Relaxed structures from a DFT study of the gas-phase ligand exchange Mo(CH2CHCH2)Cp(CO)2 + AlH3 → MoH(CH2CHCH2)(CO)2 + AlH2Cp

They can include metastable forms and fragments. Learned potentials proposed many of the starting structures.

A free molecule (5 C, 6 H, 1 Mo and 2 O atoms, singlet), relaxed in ωB97X-D3(BJ):
14
pbc="F F F"
Mo -1.011 0.119 0.229
C 0.608 -1.523 0.477
H 1.521 -1.096 0.9
H 0.279 -2.461 0.94
C 0.26 -1.274 -0.867
H -0.394 -1.982 -1.397
C 0.488 0.019 -1.428
H 0.105 0.205 -2.439
H 1.41 0.559 -1.193
C -0.143 0.601 1.883
O 0.397 0.927 2.848
C -0.611 1.984 -0.11
O -0.319 3.083 -0.274
H -2.591 0.839 0.43

The reactants' complex (1 Al, 10 C, 13 H, 1 Mo and 2 O atoms, singlet), relaxed in ωB97X-D3(BJ):
27
pbc="F F F"
Mo -0.541 0.28 0.109
C -1.111 2.489 -0.254
H -1.372 2.653 -1.304
H -1.785 2.959 0.468
C 0.252 2.332 0.101
H 0.591 2.598 1.106
C 1.114 1.621 -0.773
H 2.128 1.384 -0.438
H 1.011 1.758 -1.852
C -0.545 0.238 2.494
H -0.736 1.125 3.098
C 0.728 -0.211 2.041
H 1.685 0.273 2.238
C 0.543 -1.402 1.286
H 1.324 -1.997 0.814
C -0.856 -1.682 1.255
H -1.319 -2.543 0.776
C -1.524 -0.667 2.008
H -2.597 -0.606 2.191
C -2.313 0.305 -0.768
O -3.338 0.304 -1.282
C 0.003 -0.439 -1.533
O 0.41 -0.967 -2.518
Al 1.917 -2.326 -2.358
H 2.962 -1.406 -1.56
H 2.2 -2.655 -3.888
H 1.169 -3.419 -1.455

An intermediate (1 Al, 10 C, 13 H, 1 Mo and 2 O atoms, singlet), relaxed in ωB97X-D3(BJ):
27
pbc="F F F"
Mo -0.414 0.479 -0.617
C -1.424 2.516 -0.51
H -1.275 3.106 -1.42
H -2.444 2.532 -0.117
C -0.341 2.414 0.41
H -0.518 2.297 1.482
C 0.947 2.265 -0.16
H 1.796 2.06 0.5
H 1.193 2.828 -1.065
C 0.763 -0.662 1.468
H 0.671 0.278 2.012
C 1.723 -0.974 0.498
H 2.452 -0.282 0.076
C 1.684 -2.389 0.259
H 2.292 -2.917 -0.477
C 0.733 -2.954 1.085
H 0.471 -4.014 1.135
C 0.072 -1.904 1.839
H -0.364 -2.057 2.833
C -1.607 0.731 -2.138
O -2.283 0.87 -3.059
C 0.965 0.485 -2.043
O 1.739 0.484 -2.892
Al -1.483 -1.536 0.579
H -0.753 -1.313 -0.955
H -1.842 0.123 0.616
H -2.755 -2.469 0.659
